Relaxed point defects in BiInS2 (R-3m)

Each is one defect in a periodic cell, named by the atoms that it adds and removes. Nearby atoms may have rearranged, and its site needn't be the most stable one. Unless it was free, the lattice is the bulk crystal's, which may come from another functional.

One S vacancy (Bi12In12S23), relaxed in r2SCAN:
47
Lattice="-8.2299 2.3758 -7.1612 -2.0575 -8.3152 -7.1612 8.2299 4.7516 28.6449" pbc="T T T"
S -6.09 -6.04 -8.766
S -8.276 -2.254 -8.766
Bi -4.095 -4.85 -7.195
Bi -8.21 -4.74 -7.18
Bi -6.248 -1.121 -7.195
S -6.323 -3.651 -5.634
In -2.067 -6.137 -3.649
In -6.349 1.278 -3.649
In -4.189 -2.418 -3.48
S -4.096 -4.74 -1.651
S -6.153 -1.177 -1.651
S -2.148 -1.24 -1.625
Bi -2.118 -3.6 -0.067
Bi -4.177 -0.034 -0.067
S 0.01 -2.362 1.539
S -2.04 1.189 1.539
S -4.029 -2.326 1.739
In -2.037 -1.176 3.476
In -0.031 -4.713 3.636
In -4.097 2.33 3.636
S -2.196 -3.459 5.652
S -4.094 -0.172 5.652
Bi -0.112 -2.007 7.082
Bi -1.794 0.906 7.082
S 1.994 -1.097 8.677
S 0.047 2.275 8.677
S -1.97 -1.138 8.809
In 2.036 -3.569 10.664
In -2.073 3.547 10.664
In 0.048 0.028 10.756
S -0.029 -2.4 12.706
S -2.093 1.175 12.706
S 2.18 1.259 12.7
Bi -2.065 -1.192 14.235
Bi 4.062 2.345 14.325
Bi 2.096 -1.214 14.36
Bi -0.003 2.423 14.36
S -0.015 -0.008 15.802
S 4.006 0.042 15.947
S 2.04 3.448 15.947
In 2.039 1.177 17.748
In 4.053 -2.362 17.883
In -0.019 4.691 17.883
S 4.177 2.412 19.871
Bi 6.086 3.514 21.446
S 6.223 0.925 23.18
S 3.912 4.927 23.18
